Relaxed structures: Fd-3m NdMg2(111) on P63mc AlN(0001)A

1 cell of NdMg2(111) on 4 of AlN(0001)A, with [01-1] along [11-20]; the film is strained by +1.4% and +1.4% in the plane and −1.3% along its normal. The learned potential PET-MAD placed the film on the substrate, for up to three pairs of terminations. DFT then relaxed up to 6 Å on each side of the interface, with the rest of the substrate held and the rest of the film rigid, and the same atoms of each slab alone.

The interface (36 Al, 12 Mg, 36 N and 6 Nd atoms), relaxed in r2SCAN+rVV10:
90
Lattice="6.2031 0 0 -3.1016 5.3721 0 0 0 50.4" pbc="T T F"
Al 4.652 2.683 7.2
N 4.652 1.018 8.041
N -0.111 3.517 8.045
N 3.21 3.516 8.044
N 1.548 0.893 8.286
Al 1.549 4.474 8.443
Al 0.085 1.739 8.802
Al 3.015 1.738 8.802
Al -1.552 4.575 8.802
N 1.549 4.475 10.459
N -0.009 1.795 10.665
N 3.11 1.794 10.666
N -1.552 4.465 10.666
Al 1.55 0.893 11.219
Al 4.651 0.88 11.202
Al 0.01 3.589 11.201
Al 3.088 3.586 11.199
N 1.551 0.895 13.095
N 4.652 0.895 13.095
N 0 3.581 13.095
N 3.102 3.581 13.095
Al 0 1.791 13.684
Al 3.102 1.791 13.684
Al -1.551 4.477 13.684
Al 1.551 4.477 13.684
N 0 1.791 15.581
N 3.102 1.791 15.581
N -1.551 4.477 15.581
N 1.551 4.477 15.581
Al 1.551 0.895 16.17
Al 4.652 0.895 16.17
Al 0 3.581 16.17
Al 3.102 3.581 16.17
N 1.551 0.895 18.067
N 4.652 0.895 18.067
N 0 3.581 18.067
N 3.102 3.581 18.067
Al 0 1.791 18.656
Al 3.102 1.791 18.656
Al -1.551 4.477 18.656
Al 1.551 4.477 18.656
N 0 1.791 20.553
N 3.102 1.791 20.553
N -1.551 4.477 20.553
N 1.551 4.477 20.553
Al 1.551 0.895 21.142
Al 4.652 0.895 21.142
Al 0 3.581 21.142
Al 3.102 3.581 21.142
N 1.551 0.895 23.039
N 4.652 0.895 23.039
N 0 3.581 23.039
N 3.102 3.581 23.039
Al -0.003 1.792 23.634
Al 3.104 1.792 23.634
Al -1.551 4.474 23.634
Al 1.551 4.477 23.628
N -0.002 1.792 25.534
N 3.104 1.792 25.534
N -1.55 4.474 25.534
N 1.551 4.476 25.51
Al 1.551 0.895 26.08
Al 4.652 0.875 26.136
Al 0.018 3.592 26.136
Al 3.085 3.591 26.138
N 1.551 0.895 28.005
N 4.653 0.92 28.015
N -0.021 3.569 28.015
N 3.124 3.569 28.016
Al -0.012 1.798 28.519
Al 3.114 1.797 28.53
Al -1.55 4.462 28.53
Nd 1.55 4.477 29.562
Mg 4.648 2.688 30.948
Nd 1.557 0.891 31.56
Mg 4.66 0.881 33.372
Mg 0.017 3.583 33.371
Mg 3.085 3.591 33.378
Nd 1.546 0.899 35.227
Mg 1.528 4.49 35.858
Nd 4.633 2.698 36.499
Mg 3.081 0.012 38.326
Mg 6.182 0.01 38.319
Mg 1.535 2.699 38.323
Nd 4.627 2.694 40.257
Mg 1.532 0.9 40.798
Nd 1.528 4.473 41.466
Mg -0.013 1.784 43.243
Mg 3.074 1.782 43.248
Mg -1.574 4.481 43.246

The strained slab of Fd-3m NdMg2(111) alone (12 Mg and 6 Nd atoms), relaxed in r2SCAN+rVV10:
18
Lattice="6.2031 0 0 -3.1016 5.3721 0 0 0 25.92" pbc="T T F"
Nd 1.512 4.504 6.609
Mg -1.548 2.688 6.892
Nd 1.616 0.861 7.677
Mg 4.677 0.899 9.481
Mg 0.014 3.566 9.481
Mg 3.123 3.574 9.483
Nd 1.55 0.902 11.356
Mg 1.564 4.476 11.98
Nd -1.534 2.684 12.622
Mg 1.571 2.685 14.446
Mg -3.087 5.368 14.442
Mg 0.015 5.37 14.449
Nd -1.54 2.68 16.38
Mg 1.567 0.886 16.921
Nd 1.564 4.459 17.589
Mg 0.023 1.77 19.366
Mg 3.11 1.768 19.371
Mg -1.538 4.467 19.369

The interface (36 Al, 12 Mg, 36 N and 6 Nd atoms), relaxed in r2SCAN+rVV10:
90
Lattice="6.2031 0 0 -3.1016 5.3721 0 0 0 50.4" pbc="T T F"
N 1.55 0.866 7.413
N -0.026 3.592 7.413
N 3.122 3.594 7.41
Al 0.213 1.912 7.946
Al 2.885 1.915 7.945
Al 1.548 4.227 7.945
Al -1.552 4.475 7.86
N -0.023 1.776 9.8
N 3.123 1.777 9.799
N -1.551 4.476 9.828
N 1.55 4.501 9.799
Al 1.55 0.866 10.374
Al 4.651 0.894 10.4
Al -0.026 3.595 10.374
Al 3.126 3.595 10.374
N 1.551 0.895 12.271
N 4.652 0.895 12.271
N 0 3.581 12.271
N 3.102 3.581 12.271
Al 0 1.791 12.86
Al 3.102 1.791 12.86
Al -1.551 4.477 12.86
Al 1.551 4.477 12.86
N 0 1.791 14.757
N 3.102 1.791 14.757
N -1.551 4.477 14.757
N 1.551 4.477 14.757
Al 1.551 0.895 15.346
Al 4.652 0.895 15.346
Al 0 3.581 15.346
Al 3.102 3.581 15.346
N 1.551 0.895 17.243
N 4.652 0.895 17.243
N 0 3.581 17.243
N 3.102 3.581 17.243
Al 0 1.791 17.832
Al 3.102 1.791 17.832
Al -1.551 4.477 17.832
Al 1.551 4.477 17.832
N 0 1.791 19.729
N 3.102 1.791 19.729
N -1.551 4.477 19.729
N 1.551 4.477 19.729
Al 1.551 0.895 20.317
Al 4.652 0.895 20.317
Al 0 3.581 20.317
Al 3.102 3.581 20.317
N 1.551 0.895 22.215
N 4.652 0.895 22.215
N 0 3.581 22.215
N 3.102 3.581 22.215
Al 0 1.791 22.803
Al 3.102 1.791 22.803
Al -1.551 4.477 22.803
Al 1.551 4.477 22.803
N -0.012 1.797 24.683
N 3.114 1.792 24.682
N 1.56 4.488 24.686
N -1.545 4.493 24.806
Al 4.652 0.898 25.343
Al 1.55 0.979 25.27
Al 0.058 3.561 25.274
Al 3.059 3.553 25.28
N 4.653 0.891 27.216
N 1.539 0.967 27.171
N 0.034 3.586 27.171
N 3.105 3.563 27.183
Al -1.54 4.518 27.181
Al -0.022 1.805 27.899
Al 1.571 4.472 27.939
Al 3.106 1.771 27.977
N -0.156 1.987 29.724
Nd -1.442 3.869 30.191
Mg 4.702 0.54 30.485
Nd 1.603 2.305 31.145
Mg 0.075 4.994 33.124
Mg 4.707 2.295 33.236
Mg 3.149 4.992 33.186
Nd 1.564 2.29 35.071
Mg -1.524 4.103 35.678
Nd 4.68 0.518 36.32
Mg 1.578 0.519 38.146
Mg 0.025 3.204 38.14
Mg 3.132 3.202 38.143
Nd 4.674 0.521 40.077
Mg 1.572 2.305 40.619
Nd -1.539 4.095 41.286
Mg 0.019 1.413 43.066
Mg 3.107 1.41 43.068
Mg 1.566 4.085 43.063

The interface (36 Al, 12 Mg, 36 N and 6 Nd atoms), relaxed in r2SCAN+rVV10:
90
Lattice="6.2031 0 0 -3.1016 5.3721 0 0 0 50.4" pbc="T T F"
Al 4.652 2.683 7.184
N 4.652 1.018 8.025
N -0.111 3.517 8.029
N 3.21 3.516 8.028
N 1.548 0.893 8.27
Al 1.549 4.474 8.427
Al 0.085 1.739 8.786
Al 3.015 1.738 8.786
Al -1.552 4.575 8.786
N 1.549 4.475 10.443
N -0.009 1.795 10.649
N 3.11 1.794 10.65
N -1.552 4.465 10.65
Al 1.55 0.893 11.203
Al 4.651 0.88 11.186
Al 0.01 3.589 11.185
Al 3.088 3.586 11.184
N 1.551 0.895 13.08
N 4.652 0.895 13.08
N 0 3.581 13.08
N 3.102 3.581 13.08
Al 0 1.791 13.668
Al 3.102 1.791 13.668
Al -1.551 4.477 13.668
Al 1.551 4.477 13.668
N 0 1.791 15.565
N 3.102 1.791 15.565
N -1.551 4.477 15.565
N 1.551 4.477 15.565
Al 1.551 0.895 16.154
Al 4.652 0.895 16.154
Al 0 3.581 16.154
Al 3.102 3.581 16.154
N 1.551 0.895 18.051
N 4.652 0.895 18.051
N 0 3.581 18.051
N 3.102 3.581 18.051
Al 0 1.791 18.64
Al 3.102 1.791 18.64
Al -1.551 4.477 18.64
Al 1.551 4.477 18.64
N 0 1.791 20.537
N 3.102 1.791 20.537
N -1.551 4.477 20.537
N 1.551 4.477 20.537
Al 1.551 0.895 21.126
Al 4.652 0.895 21.126
Al 0 3.581 21.126
Al 3.102 3.581 21.126
N 1.551 0.895 23.023
N 4.652 0.895 23.023
N 0 3.581 23.023
N 3.102 3.581 23.023
Al -0.001 1.793 23.606
Al 3.102 1.792 23.606
Al -1.551 4.475 23.621
Al 1.551 4.475 23.613
N 0.001 1.796 25.499
N 3.098 1.79 25.496
N -1.55 4.479 25.54
N 1.553 4.472 25.506
Al 1.549 0.915 26.071
Al 4.651 0.892 26.096
Al 0.019 3.577 26.115
Al 3.087 3.569 26.116
N 4.651 0.947 27.949
N 1.543 0.918 28.013
N -0.031 3.55 28.019
N 3.149 3.529 28.005
Al -1.554 4.468 28.369
Al -0.058 1.787 28.561
Al 3.152 1.778 28.572
Mg 1.584 4.506 28.767
Mg 1.472 0.913 30.876
Mg -0.292 3.537 30.952
Nd 4.554 0.917 32.301
Mg 1.702 2.888 33.037
Nd -1.47 4.659 33.911
Mg 0.093 1.972 35.536
Mg 3.189 1.974 35.532
Mg 1.641 4.661 35.539
Nd -1.46 4.659 37.359
Mg 4.742 1.082 38.001
Nd 1.641 2.869 38.643
Mg 0.092 0.181 40.5
Mg 3.191 0.18 40.505
Mg -1.456 2.87 40.506
Nd 1.642 2.868 42.331
Mg -1.468 4.657 43.103
Nd 4.735 1.071 43.425

The strained slab of Fd-3m NdMg2(111) alone (12 Mg and 6 Nd atoms), relaxed in r2SCAN+rVV10:
18
Lattice="6.2031 0 0 -3.1016 5.3721 0 0 0 25.92" pbc="T T F"
Mg 1.597 1.071 6.562
Mg 0.062 3.742 6.56
Mg 3.145 3.749 6.562
Nd 4.689 1.073 8.433
Mg 1.611 2.854 9.003
Nd -1.459 4.628 9.471
Mg 0.069 1.957 11.479
Mg 3.166 1.96 11.475
Mg 1.617 4.646 11.482
Nd -1.484 4.644 13.302
Mg 4.718 1.067 13.944
Nd 1.617 2.854 14.586
Mg 0.068 0.166 16.443
Mg 3.167 0.165 16.448
Mg -1.48 2.855 16.449
Nd 1.618 2.853 18.274
Mg -1.492 4.642 19.046
Nd 4.711 1.056 19.367
